Relaxed structures from a DFT study of an N vacancy near the interface of Al2O3 on GaN(0001)

They can include metastable forms and reference structures, such as a clean host or a free molecule. Learned potentials proposed many of the starting structures, and made any amorphous part.

A periodic cell (Al104Ga150H8N149O158, net moment 1 μB), relaxed in HSE06:
569
Lattice="11.037 11.47 0 -11.92 11.47 0 -0.3313 -0.3754 23.6772" pbc="T T T"
N -3.616 5.493 0.048
N 0.793 10.081 0.046
N -4.057 16.971 0.041
N 0.355 21.56 0.038
N 2.529 4.004 0.058
N -0.523 4.779 0.124
N -3.175 13.927 0.117
N 8.299 13.925 0.121
N 2.083 15.471 0.084
N -0.964 16.257 0.127
N 0.333 1.687 0.188
N 4.75 6.27 0.17
N -4.517 8.552 0.155
N 6.963 8.557 0.154
N -7.572 9.363 0.186
N 3.903 9.361 0.188
N -5.377 11.64 0.236
N 6.097 11.641 0.242
N -0.105 13.154 0.201
N 4.307 17.734 0.172
N 1.683 7.061 0.255
N -1.436 7.827 0.3
N -2.324 10.887 0.286
N 9.157 10.893 0.279
N 1.244 18.532 0.257
N -1.873 19.305 0.289
Ga -8.931 10.627 0.739
Ga 2.544 10.622 0.748
Ga -6.756 12.953 0.666
Ga 4.715 12.95 0.679
Ga -9.761 13.661 0.678
Ga 1.716 13.661 0.709
Ga -4.56 15.21 0.672
Ga 6.911 15.206 0.681
Ga -7.602 15.938 0.731
Ga -1.002 3.008 0.777
Ga 1.228 5.239 0.788
Ga -1.899 5.997 0.809
Ga -4.922 6.748 0.775
Ga 3.479 7.572 0.821
Ga 0.341 8.351 0.842
Ga -5.81 9.827 0.829
Ga 5.665 9.826 0.831
Ga -0.513 11.333 0.803
Ga -1.442 14.479 0.775
Ga 3.869 15.937 0.754
Ga 0.784 16.712 0.805
Ga -2.343 17.476 0.802
Ga -5.363 18.222 0.772
Ga 3.041 19.042 0.82
Ga -0.098 19.828 0.833
Ga -0.953 22.808 0.798
Ga -2.795 9.082 0.888
Ga 8.686 9.087 0.881
Ga -3.617 12.201 0.854
Ga 7.858 12.199 0.857
N -9.808 13.657 2.646
N -0.973 2.978 2.729
N 4.324 4.491 2.689
N 1.237 5.255 2.731
N -4.945 6.785 2.736
N 6.533 6.789 2.731
N -8.936 10.617 2.703
N 2.54 10.618 2.715
N -0.524 11.37 2.746
N -6.731 12.91 2.657
N 4.742 12.911 2.67
N 1.671 13.67 2.679
N -1.415 14.442 2.727
N -4.516 15.199 2.672
N 6.955 15.198 2.682
N 3.865 15.959 2.717
N 0.787 16.732 2.747
N -0.967 22.844 2.739
N -1.858 6.009 2.763
N 3.434 7.56 2.759
N 0.356 8.322 2.778
N -2.756 9.089 2.812
N 8.723 9.093 2.805
N -5.83 9.853 2.764
N 5.644 9.854 2.768
N -3.629 12.161 2.781
N 7.847 12.165 2.784
N -2.306 17.486 2.753
N 2.997 19.03 2.757
N -0.088 19.801 2.768
Ga 2.568 3.959 3.309
Ga -8.484 12.401 3.33
Ga 2.99 12.403 3.347
Ga -6.272 14.683 3.32
Ga 5.199 14.685 3.337
Ga 0.356 1.698 3.353
Ga -0.518 4.751 3.398
Ga -3.634 5.497 3.366
Ga 4.764 6.272 3.351
Ga 1.673 7.028 3.398
Ga -1.421 7.8 3.396
Ga -4.522 8.566 3.409
Ga 6.956 8.569 3.405
Ga -7.609 9.354 3.372
Ga 3.866 9.351 3.38
Ga 0.795 10.106 3.408
Ga -2.3 10.882 3.404
Ga 9.179 10.885 3.398
Ga -5.41 11.654 3.366
Ga 6.065 11.655 3.372
Ga -0.087 13.164 3.364
Ga -3.191 13.954 3.373
Ga 8.29 13.958 3.379
Ga 2.107 15.444 3.364
Ga -0.978 16.22 3.389
Ga -4.079 16.969 3.359
Ga 4.323 17.741 3.361
Ga 1.231 18.513 3.394
Ga -1.862 19.274 3.389
Ga 0.355 21.582 3.398
N 2.597 3.929 5.242
N 0.345 1.696 5.312
N -2.726 2.479 5.338
N -3.62 5.515 5.319
N 4.757 6.29 5.306
N -1.42 7.806 5.345
N 6.964 8.587 5.347
N -7.612 9.349 5.323
N 3.859 9.342 5.335
N 9.182 10.882 5.345
N -5.4 11.646 5.316
N 6.076 11.65 5.323
N -8.488 12.389 5.29
N 2.98 12.4 5.308
N -0.094 13.156 5.323
N -3.177 13.936 5.331
N -6.259 14.684 5.281
N 5.203 14.692 5.299
N 2.097 15.449 5.324
N -0.98 16.216 5.344
N -4.073 16.985 5.312
N 4.319 17.756 5.315
N 1.22 18.51 5.342
N -1.861 19.277 5.339
N 0.34 21.575 5.342
N -0.495 4.759 5.365
N 1.659 7.01 5.354
N -4.514 8.585 5.352
N 0.781 10.092 5.352
N -2.296 10.878 5.352
Ga 6.526 6.795 5.947
Ga -6.731 12.913 5.938
Ga -9.808 13.654 5.944
Ga -7.584 15.959 5.899
Ga 3.872 15.966 5.93
Ga -0.09 -0.082 5.985
Ga -0.954 2.982 5.993
Ga 1.317 5.188 6.003
Ga -1.853 6.021 5.973
Ga -4.946 6.792 5.955
Ga 3.417 7.549 5.965
Ga 0.343 8.302 5.99
Ga -2.737 9.089 5.981
Ga 8.742 9.093 5.973
Ga -5.847 9.868 5.962
Ga 5.628 9.865 5.96
Ga -8.935 10.621 5.969
Ga 2.539 10.622 5.978
Ga -0.531 11.378 5.998
Ga -3.634 12.148 5.968
Ga 7.85 12.157 5.963
Ga 4.742 12.916 5.951
Ga 1.66 13.666 5.978
Ga -1.41 14.428 5.982
Ga -4.509 15.205 5.952
Ga 6.966 15.209 5.957
Ga 0.781 16.728 5.989
Ga -2.312 17.493 5.965
Ga 2.99 19.032 5.952
Ga -0.101 19.79 5.984
N 4.321 4.515 7.845
N -0.085 -0.079 7.94
N 2.086 2.208 7.907
N -4.072 3.746 7.907
N -1.894 6.039 7.921
N -4.951 6.819 7.9
N 6.524 6.819 7.892
N 3.354 7.535 7.92
N -8.063 7.576 7.901
N 0.324 8.309 7.942
N -2.731 9.1 7.931
N 8.754 9.097 7.923
N -5.859 9.889 7.91
N 5.61 9.874 7.907
N -8.956 10.635 7.918
N 2.52 10.625 7.927
N -3.641 12.142 7.923
N 7.854 12.159 7.915
N -6.752 12.924 7.886
N 4.725 12.921 7.897
N 1.647 13.668 7.939
N -1.408 14.421 7.944
N -4.517 15.212 7.905
N 3.864 15.981 7.874
N -2.324 17.494 7.916
N -0.105 19.789 7.938
N -0.934 3.028 7.96
N -0.526 11.373 7.955
N 0.767 16.731 7.96
Ga 2.517 4.041 8.4
Ga -2.732 2.479 8.544
Ga -6.723 6.301 8.492
Ga 4.748 6.303 8.481
Ga -4.517 8.623 8.522
Ga 6.967 8.619 8.513
Ga 3.834 9.346 8.541
Ga -7.627 9.367 8.537
Ga 6.065 11.674 8.547
Ga -3.192 13.926 8.54
Ga -6.3 14.702 8.503
Ga 5.186 14.704 8.507
Ga 2.12 15.448 8.544
Ga 0.337 1.691 8.611
Ga -3.654 5.534 8.567
Ga 1.577 7.002 8.63
Ga -1.436 7.8 8.596
Ga -10.7 10.093 8.603
Ga 0.78 10.081 8.619
Ga -2.297 10.885 8.586
Ga 9.187 10.888 8.574
Ga -5.424 11.679 8.566
Ga -8.503 12.412 8.566
Ga 2.973 12.398 8.587
Ga -0.1 13.138 8.635
Ga -1.026 16.22 8.578
Ga -4.092 17.003 8.554
Ga 1.224 18.529 8.572
Ga -1.865 19.263 8.581
Ga -0.569 4.845 8.66
N 2.558 4.012 10.404
N -6.713 6.322 10.415
N 4.77 6.334 10.403
N 6.98 8.674 10.444
N -6.317 14.729 10.434
N 5.179 14.728 10.433
N -2.75 2.462 10.478
N -3.685 5.543 10.528
N -1.43 7.762 10.549
N -4.511 8.68 10.454
N -7.642 9.379 10.477
N 3.842 9.385 10.477
N -2.278 10.894 10.536
N 9.209 10.891 10.52
N -5.465 11.737 10.523
N 6.041 11.723 10.49
N -8.539 12.407 10.52
N 2.946 12.399 10.543
N -3.195 13.934 10.477
N 2.146 15.449 10.505
N -4.121 17.009 10.518
N -1.862 19.228 10.536
N 0.319 1.642 10.6
N -0.65 4.749 10.626
N 1.689 7.048 10.61
N -10.691 10.024 10.567
N 0.788 10.022 10.583
N -0.109 13.108 10.634
N -1.057 16.218 10.552
N 1.243 18.503 10.555
Ga 4.341 4.574 11.035
Ga 1.193 5.229 10.999
Ga -4.548 15.196 11.041
Ga 0.77 16.691 11.001
Ga 2.095 2.239 11.119
Ga -4.098 3.724 11.056
Ga -4.986 6.881 11.073
Ga 6.5 6.88 11.069
Ga -8.004 7.591 11.085
Ga 3.486 7.603 11.089
Ga -2.726 9.118 11.102
Ga 8.765 9.117 11.088
Ga -5.871 9.932 11.074
Ga 5.622 9.932 11.053
Ga -1.459 14.404 11.143
Ga 3.923 16.028 11.073
Ga -1.023 2.925 11.162
Ga -8.956 10.62 11.193
Ga 2.526 10.616 11.214
Ga 7.829 12.147 11.164
Ga -3.659 12.154 11.174
Ga -6.817 13.011 11.185
Ga 4.701 12.99 11.158
Ga 1.67 13.688 11.209
Ga -0.114 19.712 11.246
Ga -1.975 6.038 11.305
Ga 0.315 8.248 11.273
Ga -11.998 11.278 11.284
Ga -0.523 11.271 11.308
Ga -2.398 17.496 11.267
H -3.626 12.119 12.713
H 7.874 12.111 12.705
O 1.115 5.011 12.837
O -4.91 7.396 12.837
O 6.587 7.409 12.831
O 0.646 16.511 12.833
O -7.61 7.5 12.887
O 3.903 7.542 12.884
O -2.42 8.959 12.929
O -6.184 9.996 12.888
O 5.33 10.03 12.868
O 4.372 13.372 12.939
O -4.625 14.837 12.864
O 6.873 14.837 12.877
O 4.305 16.231 12.925
O -7.161 16.274 12.887
O -2.841 20.448 12.919
O 1.853 2.439 12.96
O -7.24 13.488 12.973
O 1.392 13.945 13.049
O -1.067 2.984 13.102
O -0.253 10.687 13.102
O -8.934 10.829 13.072
O 2.545 10.829 13.101
O -1.538 14.485 13.078
O -2.891 17.618 13.132
O -0.693 22.196 13.086
O -2.466 6.143 13.156
O 0.202 7.832 13.166
O -0.217 19.334 13.158
Al -3.357 7.677 13.677
Al -6.312 14.821 13.746
Al 5.15 14.758 13.746
Al -3.774 19.158 13.657
Al 0.565 3.546 13.764
Al -6.203 8.383 13.809
Al 5.304 8.423 13.802
Al 0.056 15.071 13.787
Al -2.75 2.915 13.891
Al 4.053 6.1 13.896
Al 0.847 6.367 13.93
Al 4.163 10.938 13.935
Al -3.212 14.379 13.889
Al 3.577 17.537 13.917
Al 0.39 17.858 13.935
Al -7.353 10.885 13.971
Al -0.922 9.183 14.084
Al -1.347 20.692 14.064
Al -10.349 11.145 14.291
Al 1.123 11.085 14.328
Al -8.946 13.837 14.366
Al 2.37 13.859 14.547
O 2.451 6.205 14.73
O -3.251 12.804 14.746
O 6.982 8.638 14.847
O 8.217 12.814 14.76
O -0.735 16.712 14.824
O 1.976 17.67 14.766
O -0.271 5.264 14.852
Al -2.129 5.752 14.929
O -4.533 8.627 14.857
Al -2.585 17.222 14.912
O -7.249 9.411 14.989
O 4.278 9.46 14.97
O -6.362 11.941 14.984
O 5.098 11.96 15.023
O 3.663 15.038 15.006
O -7.759 15.082 14.987
O -6.403 6.858 15.056
O 5.085 6.887 15.063
O -1.87 7.638 15.117
O -2.271 19.109 15.101
O 0.45 0.786 15.189
O -2.523 4.046 15.175
O 0.687 9.562 15.238
O -2.048 10.244 15.211
O 9.462 10.281 15.221
O -8.816 12.193 15.158
O -0.013 12.22 15.191
O 2.612 12.206 15.223
O -5.239 14.448 15.209
O 6.204 14.458 15.228
O -2.947 15.504 15.175
O 0.273 21.105 15.223
O 1.459 3.109 15.275
Al -1.77 11.962 15.368
Al 9.732 12.013 15.369
O 0.883 14.604 15.365
Al -4.882 12.643 15.578
Al 6.588 12.656 15.592
O -3.952 5.963 15.698
O -4.397 17.423 15.657
Al -3.528 9.645 15.933
Al 7.986 9.652 15.93
Al -4.999 7.331 16.13
Al 6.513 7.343 16.119
Al -4.026 4.237 16.286
Al -4.457 15.699 16.288
Al 2.484 6.531 16.464
O 7.257 11.093 16.548
Al -7.401 12.316 16.483
Al 4.067 12.32 16.506
Al 1.965 17.951 16.518
Al 0.693 2.05 16.602
Al -0.104 5.188 16.647
O -4.216 11.104 16.55
Al 0.177 13.421 16.644
Al -0.616 16.514 16.626
Al -7.429 9.152 16.677
Al 4.107 9.194 16.657
Al -7.592 15.432 16.715
Al 3.901 15.422 16.732
O -1.113 1.576 16.787
O 0.769 6.7 16.798
O 2.661 8.23 16.832
O -1.594 12.901 16.84
O -8.917 8.212 16.852
Al 0.945 8.914 16.871
O 0.3 17.927 16.925
Al 0.534 20.596 16.883
O -1.721 5.852 16.973
Al -1.915 7.627 17.04
O -2.198 17.295 16.951
Al -2.293 19.08 17.023
O -3.551 8.297 17.096
O 7.986 8.29 17.074
O -5.764 12.909 17.188
O 5.723 12.918 17.21
O -8.098 13.834 17.278
O 3.376 13.831 17.298
O 3.2 5.22 17.394
O -6.177 8.043 17.356
O 5.357 8.082 17.354
O -0.76 8.901 17.448
O -6.009 15.988 17.359
O 5.475 15.981 17.379
O 2.792 16.681 17.417
O -1.145 20.374 17.432
O 0.172 3.675 17.472
O -7.501 10.76 17.453
O 4 10.771 17.478
O -0.477 15.008 17.515
O -2.967 3.841 17.765
O -3.414 15.29 17.769
Al -1.965 2.451 18.013
Al -2.347 13.934 18.023
Al -4.767 11.842 18.069
Al 6.698 11.817 18.066
O -10.406 12.9 18.125
O 1.07 12.852 18.122
O 1.523 9.794 18.454
O -9.926 9.874 18.468
Al -2.418 5.363 18.707
O 8.062 12.631 18.729
Al -2.859 16.83 18.693
O -3.421 12.66 18.753
O -1.813 7.207 19.023
Al -8.605 13.797 18.97
Al 2.842 13.78 18.98
O -2.219 18.687 18.99
Al -6.417 7.678 19.075
Al 5.073 7.69 19.061
Al -1.205 9.323 19.125
Al -1.637 20.792 19.109
O -5.571 10.801 19.243
Al 1.095 11.411 19.181
Al -10.382 11.471 19.198
Al -6.028 16.111 19.185
Al 5.442 16.103 19.206
Al 0.332 3.487 19.342
O 5.917 10.793 19.262
O -0.632 11.029 19.318
O -1.069 22.514 19.291
O -0.92 2.23 19.448
O 2.165 3.684 19.385
O -0.767 4.966 19.437
Al 2.926 5.337 19.372
O -6.835 6.011 19.43
O 4.645 6.019 19.395
O 1.647 6.642 19.435
O -7.741 8.821 19.417
O 3.743 8.816 19.438
O -2.796 10.128 19.385
O 8.695 10.124 19.375
Al -7.388 10.658 19.353
Al 4.098 10.651 19.373
Al -0.14 14.941 19.393
O 1.683 15.146 19.35
O -1.215 16.432 19.449
Al 2.483 16.787 19.379
O -1.362 13.67 19.511
O 1.235 18.119 19.468
O -8.524 12.078 19.596
O 2.942 12.056 19.601
Al 1.495 19.926 19.645
O -3.948 5.192 19.714
Al 1.931 8.444 19.653
Al -2.062 11.979 19.687
Al 9.43 11.99 19.678
O -7.096 14.743 19.67
O 4.356 14.741 19.683
O -4.387 16.677 19.701
Al -0.224 6.67 19.835
Al -0.638 18.138 19.806
O -4.994 8.107 19.945
O 6.494 8.101 19.947
Al -4.371 9.695 19.874
Al 7.124 9.685 19.874
O 0.093 8.495 20.098
O -0.33 19.98 20.07
O -10.341 11.198 21.13
O 1.141 11.162 21.134
O 0.533 3.625 21.294
O 3.046 5.158 21.299
O -7.503 10.622 21.317
O 3.975 10.62 21.332
O -5.179 13.572 21.349
O 0.092 15.101 21.316
O 2.604 16.597 21.307
O -2.602 12.102 21.42
O 8.886 12.114 21.406
O 6.289 13.565 21.353
O 2.033 8.632 21.473
O -9.444 8.661 21.465
O -8.505 13.757 21.546
O 5.36 16.241 21.541
O -6.117 16.252 21.533
O -2.518 3.852 21.588
O -0.715 6.307 21.566
O -4.245 9.759 21.644
O 7.251 9.758 21.641
O 2.952 13.745 21.551
Al -6.673 14.417 21.554
Al 4.792 14.411 21.561
O -2.957 15.334 21.589
Al -4.319 16.604 21.65
O -1.139 17.794 21.552
Al -3.881 5.126 21.658
O -3.47 6.917 21.734
O -6.657 7.641 21.745
O 4.831 7.644 21.747
Al -8.753 11.929 21.67
Al 2.711 11.915 21.678
O -3.898 18.394 21.728
O -1.883 20.739 21.745
Al 2.239 3.649 21.834
O -1.458 9.256 21.759
Al 0.472 9.58 21.774
Al 0.037 21.072 21.767
Al -0.872 4.507 21.917
Al -4.854 8.069 21.894
Al 6.632 8.071 21.894
Al -3.569 13.609 21.907
Al 7.899 13.608 21.915
Al 1.791 15.108 21.871
Al -1.313 15.997 21.921
Al 4.479 5.902 21.99
Al -7.819 9.007 22.008
Al 3.657 8.999 22.008
Al 4.033 17.363 21.986
Al -2.718 10.475 22.143
Al 8.772 10.484 22.136
Al -2.29 19 22.141
Al -1.862 7.521 22.153
H -0.034 1.293 22.847
H 1.351 6.721 22.915
H -5.668 11.23 22.895
H 5.801 11.234 22.9
H -0.46 12.758 22.86
H 0.907 18.181 22.916
N -8.823 11.978 23.642
N -6.653 14.334 23.646
N 2.647 11.977 23.657
N 4.815 14.332 23.658
